Relaxed structures: Fm-3m TiN(100) on Fm-3m K2PdCl6(100)

5 cells of TiN(100) on 1 of K2PdCl6(100), with [031] along [011]; the film is strained by +1.7% and +1.7% in the plane and −0.4% along its normal. The learned potential PET-MAD placed the film on the substrate, for up to three pairs of terminations. DFT then relaxed up to 6 Å on each side of the interface, with the rest of the substrate held and the rest of the film rigid, and the same atoms of each slab alone.

The slab of Fm-3m K2PdCl6(100) alone (30 Cl, 10 K and 5 Pd atoms), relaxed in r2SCAN+rVV10:
45
Lattice="6.8025 0 0 0 6.8025 0 0 0 38.4" pbc="T T F"
Cl 6.781 6.796 7.155
K 6.744 3.399 7.598
Cl 1.641 1.642 9.509
Cl 5.145 1.621 9.542
Cl 1.648 5.159 9.511
Pd 0.001 6.798 9.496
Cl 5.16 5.159 9.554
Cl 0.023 6.8 11.814
K 3.406 6.802 11.935
K 0.003 3.399 12.013
Cl 3.395 3.399 12.062
Cl 1.76 1.76 14.389
Cl 5.043 1.76 14.389
Pd 3.401 3.401 14.389
Cl 1.76 5.043 14.389
Cl 5.043 5.043 14.389
Cl 3.401 3.401 16.71
K 3.401 0 16.794
K 0 3.401 16.794
Cl 0 0 16.877
Pd 0 0 19.198
Cl 1.642 1.642 19.198
Cl 5.161 1.642 19.198
Cl 1.642 5.161 19.198
Cl 5.161 5.161 19.198
Cl 0 0 21.52
K 3.401 0 21.604
K 0 3.401 21.604
Cl 3.401 3.401 21.687
Cl 1.76 1.76 24.009
Cl 5.043 1.76 24.009
Pd 3.401 3.401 24.009
Cl 1.76 5.043 24.009
Cl 5.043 5.043 24.009
Cl 3.396 3.401 26.334
K 0.009 3.407 26.387
K 3.404 0.003 26.482
Cl 0.027 0.011 26.586
Cl 5.145 1.635 28.849
Cl 5.156 5.172 28.834
Pd 6.801 0.007 28.905
Cl 1.639 1.652 28.902
Cl 1.646 5.168 28.892
K 6.731 3.413 30.804
Cl 6.77 6.798 31.244

The strained slab of Fm-3m TiN(100) alone (30 N and 30 Ti atoms), relaxed in r2SCAN+rVV10:
60
Lattice="6.8025 0 0 0 6.8025 0 0 0 24" pbc="T T F"
N 4.454 0.733 6.721
N 0.372 2.093 6.721
N 3.093 3.454 6.721
N 5.814 4.814 6.721
N 1.733 6.175 6.721
Ti 6.495 0.052 6.881
Ti 2.413 1.413 6.881
Ti 5.134 2.773 6.881
Ti 1.052 4.134 6.881
Ti 3.773 5.495 6.881
N 6.494 0.053 8.843
N 2.413 1.413 8.843
N 5.134 2.774 8.843
N 1.053 4.134 8.843
N 3.773 5.495 8.843
Ti 4.454 0.733 8.876
Ti 0.372 2.094 8.876
Ti 3.093 3.454 8.876
Ti 5.815 4.814 8.876
Ti 1.733 6.175 8.876
Ti 6.495 0.052 10.93
Ti 2.413 1.412 10.93
Ti 5.134 2.774 10.93
Ti 1.052 4.134 10.929
Ti 3.774 5.495 10.93
N 4.454 0.733 10.976
N 0.372 2.093 10.976
N 3.093 3.454 10.976
N 5.814 4.814 10.976
N 1.733 6.174 10.976
N 6.496 0.053 13.038
N 2.415 1.414 13.038
N 5.136 2.774 13.038
N 1.054 4.135 13.038
N 3.775 5.495 13.038
Ti 4.453 0.733 13.065
Ti 0.371 2.094 13.065
Ti 3.092 3.454 13.065
Ti 5.813 4.815 13.065
Ti 1.732 6.175 13.065
Ti 6.495 0.051 15.135
Ti 2.413 1.412 15.135
Ti 5.134 2.772 15.135
Ti 1.052 4.133 15.135
Ti 3.773 5.493 15.135
N 4.455 0.732 15.155
N 0.373 2.093 15.155
N 3.095 3.453 15.155
N 5.815 4.814 15.155
N 1.734 6.174 15.155
Ti 4.456 0.731 17.119
Ti 0.374 2.091 17.119
Ti 3.095 3.452 17.119
Ti 5.816 4.812 17.119
Ti 1.735 6.173 17.119
N 6.498 0.053 17.285
N 2.416 1.414 17.285
N 5.137 2.774 17.285
N 1.056 4.135 17.285
N 3.777 5.495 17.285
